Relaxed surfaces of ZnCu3 (Pm-3m)

Miller indices refer to the conventional cell with roughly a = 3.6 Å. A slab's termination, or an adsorbate's site, needn't be the most stable one. Unless it was free, the lattice is the bulk crystal's, which may come from another functional.

A (111) slab (21 Cu and 7 Zn atoms), relaxed in r2SCAN:
28
Lattice="5.1259 0 0 2.5629 4.4391 0 0 0 26.6958" pbc="T T F"
Zn 5.126 2.959 6.947
Cu 1.279 0.738 7.114
Cu 3.847 0.738 7.114
Cu 2.563 2.962 7.114
Zn 2.563 1.48 9.183
Cu 5.126 1.487 9.165
Cu 3.851 3.696 9.165
Cu 6.401 3.696 9.165
Zn 0 0 11.257
Cu 2.563 0 11.261
Cu 1.281 2.22 11.261
Cu 3.844 2.22 11.261
Cu 1.281 0.74 13.348
Cu 3.844 0.74 13.348
Cu 2.563 2.959 13.348
Zn 5.126 2.959 13.348
Zn 2.563 1.48 15.439
Cu 5.126 1.48 15.435
Cu 3.844 3.699 15.435
Cu 6.407 3.699 15.435
Zn 0 0 17.513
Cu 3.851 2.223 17.531
Cu 6.401 2.223 17.531
Cu 5.126 4.432 17.531
Cu 1.284 0.741 19.581
Cu 3.842 0.741 19.581
Cu 2.563 2.957 19.581
Zn 5.126 2.959 19.749

A (100) slab (12 Cu and 4 Zn atoms), relaxed in r2SCAN with the first 8 atoms held:
16
Lattice="3.6245 0 0 0 3.6245 0 0 0 26.8259" pbc="T T F"
Zn 0 0 10.695
Cu 1.812 1.812 10.695
Cu 1.812 0 12.507
Cu 0 1.812 12.507
Zn 0 0 14.319
Cu 1.812 1.812 14.319
Cu 1.812 0 16.131
Cu 0 1.812 16.131
Zn 0 0 7.074
Cu 1.812 1.812 7.179
Cu 1.812 0 8.888
Cu 0 1.812 8.888
Zn 0 0 17.945
Cu 1.812 1.812 17.934
Cu 1.812 0 19.673
Cu 0 1.812 19.673

A (221) slab (54 Cu and 18 Zn atoms), relaxed in r2SCAN:
72
Lattice="5.1259 0 0 0 15.3777 0 0 0 25.0136" pbc="T T F"
Zn 2.563 14.454 7.184
Cu 0 14.46 7.265
Cu 1.269 4.585 7.798
Cu 3.857 4.585 7.798
Cu 1.285 12.385 7.782
Cu 3.84 12.385 7.782
Zn 2.563 2.482 8.139
Zn 0 10.26 8.181
Cu 0 2.507 8.292
Cu 2.563 10.295 8.344
Cu 1.293 0.453 8.88
Cu 3.832 0.453 8.88
Cu 1.268 8.173 8.864
Cu 3.858 8.173 8.864
Zn 2.563 6.06 9.327
Cu 0 6.036 9.379
Zn 0 13.694 9.594
Cu 2.563 13.687 9.606
Cu 1.286 3.838 10.097
Cu 3.84 3.838 10.097
Cu 1.277 11.552 10.146
Cu 3.848 11.552 10.146
Zn 0 1.708 10.711
Cu 2.563 1.722 10.694
Cu 0 9.413 10.67
Zn 2.563 9.393 10.691
Cu 1.281 7.237 11.235
Cu 3.845 7.237 11.235
Cu 1.284 14.988 11.353
Cu 3.842 14.988 11.353
Cu 2.563 5.124 11.837
Zn 0 5.119 11.852
Cu 0 12.846 11.96
Zn 2.563 12.835 11.979
Cu 1.281 2.99 12.507
Cu 3.844 2.99 12.507
Cu 1.281 10.679 12.507
Cu 3.844 10.679 12.507
Zn 0 8.523 13.034
Cu 2.563 8.512 13.054
Cu 0 0.856 13.177
Zn 2.563 0.862 13.162
Cu 1.279 6.37 13.661
Cu 3.847 6.37 13.661
Cu 1.282 14.12 13.779
Cu 3.844 14.12 13.779
Cu 0 4.258 14.32
Zn 2.563 4.272 14.303
Cu 2.563 11.945 14.343
Zn 0 11.965 14.322
Cu 1.277 2.142 14.917
Cu 3.849 2.142 14.917
Cu 1.285 9.806 14.868
Cu 3.84 9.806 14.868
Cu 0 7.671 15.407
Zn 2.563 7.664 15.42
Cu 2.563 15.322 15.634
Zn 0 15.298 15.687
Cu 1.269 5.527 16.134
Cu 3.856 5.527 16.134
Cu 1.295 13.185 16.149
Cu 3.831 13.185 16.149
Cu 2.563 3.473 16.722
Cu 0 11.062 16.669
Zn 2.563 11.097 16.833
Zn 0 3.499 16.875
Cu 1.294 1.395 17.216
Cu 3.832 1.395 17.216
Cu 1.278 8.973 17.232
Cu 3.848 8.973 17.232
Cu 2.563 6.898 17.749
Zn 0 6.904 17.83

A (110) slab (36 Cu and 12 Zn atoms), relaxed in r2SCAN:
48
Lattice="5.1259 0 0 0 7.2491 0 0 0 29.5177" pbc="T T F"
Cu 1.278 5.437 7.285
Cu 3.848 5.437 7.285
Zn 0 0.111 8.247
Zn 0 3.514 8.247
Cu 2.563 0.014 8.382
Cu 2.563 3.61 8.382
Cu 1.278 1.812 9.58
Cu 3.848 1.812 9.58
Cu 1.273 5.437 9.691
Cu 3.852 5.437 9.691
Cu 0 0.014 10.896
Zn 2.563 0.021 10.914
Cu 0 3.611 10.896
Zn 2.563 3.604 10.914
Cu 1.275 1.812 12.189
Cu 3.851 1.812 12.189
Cu 1.283 5.437 12.201
Cu 3.842 5.437 12.201
Cu 2.563 0.008 13.473
Zn 0 3.625 13.474
Cu 2.563 3.617 13.473
Zn 0 7.248 13.474
Cu 1.279 1.812 14.761
Cu 3.847 1.812 14.761
Cu 1.284 5.437 14.757
Cu 3.842 5.437 14.757
Zn 2.563 0.001 16.044
Cu 0 3.632 16.045
Zn 2.563 3.624 16.044
Cu 0 7.241 16.045
Cu 1.279 1.812 17.317
Cu 3.846 1.812 17.317
Cu 1.288 5.437 17.328
Cu 3.838 5.437 17.328
Zn 0 3.645 18.604
Cu 2.563 3.639 18.621
Zn 0 7.228 18.604
Cu 2.563 7.235 18.621
Cu 1.289 1.812 19.827
Cu 3.836 1.812 19.827
Cu 1.285 5.437 19.938
Cu 3.841 5.437 19.938
Cu 0 3.639 21.136
Cu 0 7.235 21.136
Zn 2.563 3.735 21.27
Zn 2.563 7.138 21.27
Cu 1.285 1.812 22.233
Cu 3.84 1.812 22.233
